Relaxed surfaces of ZnRhSb (F-43m)

Miller indices refer to the conventional cell with roughly a = 6.0 Å. A slab's termination, or an adsorbate's site, needn't be the most stable one. Unless it was free, the lattice is the bulk crystal's, which may come from another functional.

A (111) slab (4 Rh, 4 Sb and 4 Zn atoms), relaxed in r2SCAN+rVV10 with the first 6 atoms held:
12
Lattice="4.28 0 0 -2.14 3.7066 0 0 0 26.5711" pbc="T T F"
Zn 2.14 1.236 10.665
Rh 0 0 11.538
Sb 0 2.471 12.412
Zn 0 0 14.159
Rh 0 2.471 15.033
Sb 2.14 1.236 15.907
Zn 0 2.471 7.415
Rh 2.14 1.236 8.081
Sb 0 0 8.912
Zn 0 2.471 17.647
Rh 2.14 1.236 18.499
Sb 0 0 19.338

A (110) slab (7 Rh, 7 Sb and 7 Zn atoms), relaxed in r2SCAN+rVV10:
21
Lattice="4.28 0 0 0 6.0528 0 0 0 27.18" pbc="T T F"
Sb 0 0.046 7.068
Rh 2.14 1.503 7.331
Zn 0 2.908 7.324
Rh 0 4.591 9.228
Zn 2.14 0.012 9.32
Sb 2.14 3.056 9.377
Zn 0 3.042 11.419
Sb 0 6.038 11.436
Rh 2.14 1.509 11.498
Sb 2.14 3.053 13.59
Rh 0 4.525 13.59
Zn 2.14 6.025 13.59
Rh 2.14 1.509 15.682
Sb 0 6.038 15.744
Zn 0 3.042 15.761
Sb 2.14 3.056 17.803
Zn 2.14 0.012 17.86
Rh 0 4.591 17.952
Rh 2.14 1.503 19.849
Zn 0 2.908 19.856
Sb 0 0.046 20.112

A (331) slab (10 Rh, 10 Sb and 10 Zn atoms), relaxed in r2SCAN+rVV10 with the first 12 atoms held:
30
Lattice="4.28 0 0 2.14 9.3281 0 0 0 27.5319" pbc="T T F"
Zn 4.28 3.928 11.336
Rh 2.14 2.455 11.683
Sb 4.28 0.982 12.03
Zn 2.14 7.364 12.724
Rh 4.28 5.891 13.072
Sb 2.14 4.419 13.419
Zn 2.14 1.473 14.113
Rh 0 0 14.46
Sb 4.28 7.855 14.807
Zn 4.28 4.91 15.502
Rh 2.14 3.437 15.849
Sb 4.28 1.964 16.196
Rh 2.14 1.346 7.644
Zn 4.281 2.717 7.564
Sb 2.141 9.174 7.743
Zn 2.142 6.327 8.645
Rh 4.283 4.898 8.975
Sb 2.142 3.431 9.22
Zn 2.144 0.472 9.954
Rh 2.144 8.37 10.277
Sb 4.282 6.895 10.652
Zn 2.14 8.427 16.937
Rh 4.279 6.946 17.245
Sb 2.138 5.45 17.508
Zn 2.135 2.47 18.278
Rh 4.274 1.044 18.655
Sb 4.275 8.886 19.014
Zn 4.276 5.836 19.553
Rh 2.134 4.431 19.85
Sb 4.274 3.06 20.343

A (211) slab (10 Rh, 10 Sb and 10 Zn atoms), relaxed in r2SCAN+rVV10 with the first 9 atoms held:
30
Lattice="4.28 0 0 0 10.4838 0 0 0 26.6953" pbc="T T F"
Rh 0 0.874 12.112
Sb 0 3.495 12.112
Zn 0 8.737 12.112
Sb 2.14 0 13.348
Zn 2.14 5.242 13.348
Rh 2.14 7.863 13.348
Zn 0 1.747 14.583
Rh 0 4.368 14.583
Sb 0 6.989 14.583
Sb 2.14 4.233 7.78
Rh 2.14 1.706 8.702
Zn 2.14 9.149 8.941
Zn 0 3.069 9.025
Sb 0 0.265 9.447
Zn 0 5.539 9.42
Rh 0 8.042 9.786
Rh 2.14 4.211 10.474
Sb 2.14 6.873 10.852
Zn 2.14 1.757 11.129
Rh 2.14 0.922 15.813
Zn 2.14 8.778 15.79
Sb 2.14 3.545 15.867
Sb 0 0.02 17.02
Zn 0 5.293 17.035
Rh 0 7.9 17.035
Zn 2.14 1.784 18.307
Rh 2.14 4.45 18.298
Sb 2.14 7.067 18.272
Rh 0 0.986 19.339
Sb 0 3.51 19.425
